Relaxed structures: In0.3125Ga0.6875As/In0.125Ga0.875As0.875Sb0.125 on GaAs(001)

Each layer is strained to the substrate's lattice, and an alloy is one quasirandom cell.

A superlattice of the two layers (As46Ga36In12Sb2), relaxed in r2SCAN:
96
Lattice="7.9917 0 0 0 7.9917 0 0 0 35.366" pbc="T T T"
In 0.04 0.008 0.74
In 3.955 7.987 0.736
In 0.029 3.986 0.765
Ga 3.958 4.01 0.796
As 5.905 4.075 2.241
As 5.994 7.911 2.304
As 1.999 0.019 2.44
As 2.076 3.984 2.37
Ga 5.979 5.979 3.745
Ga 2.015 2.014 3.842
In 5.979 2.014 3.795
Ga 2.006 5.984 3.8
As 4.02 5.992 5.204
As 7.963 5.98 5.188
As 0.078 2.007 5.319
As 3.919 1.999 5.344
Ga 4.003 4.036 6.674
Ga 7.983 4.032 6.671
Ga 4.003 7.951 6.672
Ga 7.983 7.953 6.669
As 1.998 4.098 8.04
As 5.981 -0.001 8.123
As 5.992 4 8.111
As 2.006 7.889 8.052
Ga 2.011 5.985 9.538
Ga 5.982 5.986 9.548
In 2.016 2.006 9.556
Ga 5.977 2.01 9.559
As 0.015 5.997 10.912
As 7.897 1.986 11.032
As 3.981 5.928 10.979
As 4.09 2.08 11.106
Ga 3.998 4.047 12.538
In 0.014 4.032 12.593
In 0.012 7.944 12.616
In 3.996 7.957 12.605
As 2.125 4.002 14.118
As 5.88 4.116 14.056
As 5.995 7.872 14.222
As 2.01 0.004 14.275
Ga 2.052 2.049 15.616
In 5.955 2.05 15.603
Ga 2.042 5.951 15.617
Ga 5.949 5.937 15.652
As 0.1 2.128 17.044
As 0.008 5.863 16.983
As 3.987 5.978 17.125
As 3.912 2.007 17.185
In 0.012 7.978 18.48
Ga 0.032 4.008 18.563
Ga 3.974 4.001 18.581
Ga 3.982 7.982 18.552
As 5.919 0.017 20.018
As 2 4.009 20.027
As 6.001 3.983 19.967
As 2.072 7.981 20.036
Ga 2.007 1.985 21.427
Ga 5.985 2.01 21.441
Ga 2.022 6.008 21.436
Ga 5.976 5.986 21.379
As 4.018 6.002 22.839
As 7.977 6.017 22.776
As 0.012 1.977 22.853
As 3.985 1.985 22.87
Ga 0.053 4.039 24.186
Ga 3.938 4.009 24.223
Ga 7.976 7.947 24.275
Ga 4.025 7.971 24.31
As 1.989 4.117 25.642
As 1.989 7.881 25.669
Sb 5.999 4.001 25.761
As 6.019 7.96 25.773
In 1.927 2.015 27.129
Ga 6.064 1.901 27.244
Ga 2.01 5.991 27.219
Ga 5.984 6.061 27.32
As 0.023 5.946 28.668
As 3.976 6.021 28.74
Sb 4.052 1.967 28.825
As 7.927 2.059 28.758
Ga 7.965 4.027 30.182
Ga 4.01 4.105 30.256
Ga 3.987 7.879 30.329
In 0.005 7.974 30.289
As 1.98 4.014 31.619
As 6 4.045 31.674
As 2.093 7.975 31.815
As 5.894 7.954 31.823
Ga 5.944 2.047 33.122
Ga 2.038 2.056 33.114
Ga 2.006 5.937 33.131
Ga 5.971 5.952 33.204
As 0.002 2.009 34.458
As 0.024 5.981 34.508
As 3.984 2.124 34.605
As 3.954 5.874 34.6
